Relaxed structures from a DFT study of a free-standing (111) film of 3 cation layers cut from monoclinic (P21/c) HfO2; with 4 H2O taken up on each face per 49 Å² cell

They can include metastable forms, forms that only their symmetry keeps from distorting, and reference structures, such as a clean host or a free molecule. Many lattices were held, and may come from another functional. Learned potentials proposed many of the starting structures, and made any amorphous part.

A film (16 H, 12 Hf and 32 O atoms), relaxed in r2SCAN+rVV10:
60
Lattice="7.2621 0 0 -3.1046 6.6914 0 0 0 24.7" pbc="T T F"
H 4.009 0.121 7.008
H 4.204 1.653 7.046
H 3.391 4.884 7.117
O 4.673 0.813 7.153
H 0.863 2.782 7.227
O 1.7 2.263 7.339
H 2.428 2.918 7.287
H -1.459 3.663 7.495
O 3.863 4.202 7.609
H -1.853 5.781 7.734
O -0.58 3.476 7.866
H -0.486 1.984 8.3
O -1.134 6.132 8.277
O 1.641 5.346 8.711
O -0.324 1.108 8.78
O 3.543 2.037 9.216
Hf 1.718 1.157 9.444
Hf 5.032 0.561 9.483
Hf 3.2 4.14 9.624
Hf -0.15 4.621 9.573
O 1.285 3.156 10.039
O 5.192 4.23 10.182
O 0.058 6.543 10.459
O 3.081 5.94 10.649
O 5.462 1.62 11.205
O 1.103 0.962 11.421
O 3.245 3.421 11.682
O -0.127 4.326 11.811
Hf 5.236 3.402 12.148
Hf 1.386 2.909 12.293
Hf 6.506 0.209 12.407
Hf -0.449 6.407 12.551
O -2.347 5.483 12.889
O 1.542 6.388 13.017
O -0.473 2.155 13.28
O 2.431 1.498 13.494
O 1.706 3.868 14.051
O 4.729 3.264 14.24
O -0.404 5.581 14.518
O 3.502 6.652 14.66
Hf -2.324 5.187 15.126
Hf 1.587 5.669 15.076
Hf 2.86 2.555 15.217
Hf 6.174 1.96 15.256
O 4.349 1.08 15.486
O 0.954 2.006 15.919
O 3.147 4.462 15.988
H 1.116 1.131 16.4
O -1.337 3.678 16.42
O -1.897 6.331 16.836
H -0.615 4.033 16.957
O 0.923 5.596 17.088
H -1.018 6.145 17.209
H 5.464 0.196 17.413
O 6.192 0.852 17.36
H 7.029 0.333 17.471
O 3.217 2.309 17.546
H 1.398 4.917 17.58
H 3.7 1.477 17.657
H 3.868 3.014 17.692

A film (16 H, 12 Hf and 32 O atoms), relaxed in r2SCAN+rVV10:
60
Lattice="7.2621 0 0 -3.1046 6.6914 0 0 0 25" pbc="T T F"
H 1.246 1.325 7.017
H 1.101 6.675 7.318
H 3.446 4.846 7.393
O 4.64 0.841 7.453
H 3.936 1.512 7.453
O 1.615 2.065 7.514
H 0.874 2.739 7.531
H -1.344 3.693 7.73
O 4.104 4.541 8.025
O -0.487 3.489 8.139
H -1.984 5.65 8.235
H -0.482 2.025 8.641
O -1.177 6.125 8.596
O 1.649 5.358 8.982
O -0.338 1.14 9.113
O 3.528 2.049 9.469
Hf 5.035 0.57 9.777
Hf 1.723 1.141 9.756
Hf 3.221 4.147 9.89
Hf -0.133 4.638 9.867
O 1.299 3.158 10.298
O 5.217 4.203 10.471
O 0.082 6.556 10.769
O 3.089 5.939 10.937
O 5.446 1.61 11.512
O 1.11 0.965 11.722
O 3.255 3.431 11.964
O -0.109 4.326 12.1
Hf 5.248 3.401 12.437
Hf 1.405 2.916 12.582
Hf 6.513 0.205 12.697
Hf -0.434 6.407 12.855
O -2.332 5.482 13.179
O 1.556 6.376 13.317
O -0.462 2.154 13.568
O 2.452 1.503 13.782
O 1.717 3.866 14.345
O 4.741 3.266 14.533
O -0.392 5.581 14.817
O 3.516 6.65 14.952
Hf -2.313 5.185 15.42
Hf 1.602 5.667 15.373
Hf 6.188 1.959 15.544
Hf 2.874 2.555 15.509
O 4.363 1.079 15.773
O 0.968 2.004 16.208
O 3.159 4.461 16.284
H 1.128 1.129 16.691
O -1.327 3.674 16.714
O -1.884 6.329 17.129
H -0.61 4.023 17.261
O 0.94 5.611 17.39
H -1.004 6.145 17.499
O 6.206 0.853 17.645
H 5.476 0.199 17.702
H 7.042 0.334 17.761
O 3.231 2.302 17.835
H 3.704 1.464 17.946
H 1.409 4.928 17.884
H 3.89 2.998 17.983

A film (16 H, 12 Hf and 32 O atoms), relaxed in r2SCAN+rVV10:
60
Lattice="7.2621 0 0 -3.1046 6.6914 0 0 0 25.2" pbc="T T F"
H 1.233 1.316 6.976
H 3.433 4.846 7.347
H 1.089 6.679 7.267
O 4.624 0.845 7.409
H 3.917 1.514 7.409
O 1.606 2.058 7.468
H 0.867 2.735 7.481
H -1.346 3.697 7.675
O 4.092 4.539 7.978
O -0.489 3.496 8.085
H -2.001 5.647 8.195
H -0.494 2.035 8.597
O -1.196 6.124 8.558
O 1.639 5.359 8.938
O -0.353 1.152 9.073
O 3.513 2.047 9.429
Hf 5.023 0.57 9.733
Hf 1.709 1.14 9.717
Hf 3.208 4.147 9.844
Hf -0.144 4.638 9.822
O 1.288 3.159 10.255
O 5.209 4.188 10.419
O 0.071 6.551 10.726
O 3.091 5.944 10.886
O 5.419 1.597 11.479
O 1.103 0.965 11.684
O 3.243 3.449 11.917
O -0.122 4.322 12.06
Hf 5.236 3.396 12.383
Hf 1.401 2.917 12.542
Hf 6.498 0.192 12.658
Hf -0.441 6.404 12.817
O -2.345 5.478 13.14
O 1.552 6.351 13.283
O -0.466 2.144 13.516
O 2.48 1.511 13.722
O 1.704 3.856 14.314
O 4.723 3.249 14.474
O -0.414 5.611 14.781
O 3.507 6.641 14.945
Hf -2.324 5.162 15.378
Hf 1.587 5.653 15.356
Hf 6.19 1.968 15.483
Hf 2.877 2.538 15.467
O 4.386 1.061 15.772
O 0.99 1.957 16.127
O 3.156 4.441 16.262
H 1.131 1.074 16.603
O -1.272 3.676 16.642
H -0.467 4.152 17.006
O -1.978 6.304 17.114
O 0.703 5.261 17.222
H -1.121 6.103 17.523
H 7.033 0.373 17.719
O 6.294 1.051 17.732
H 3.982 1.596 17.791
O 3.274 2.264 17.79
H 3.704 3.122 17.932
H 1.361 4.955 17.854
H -0.595 1.793 18.224
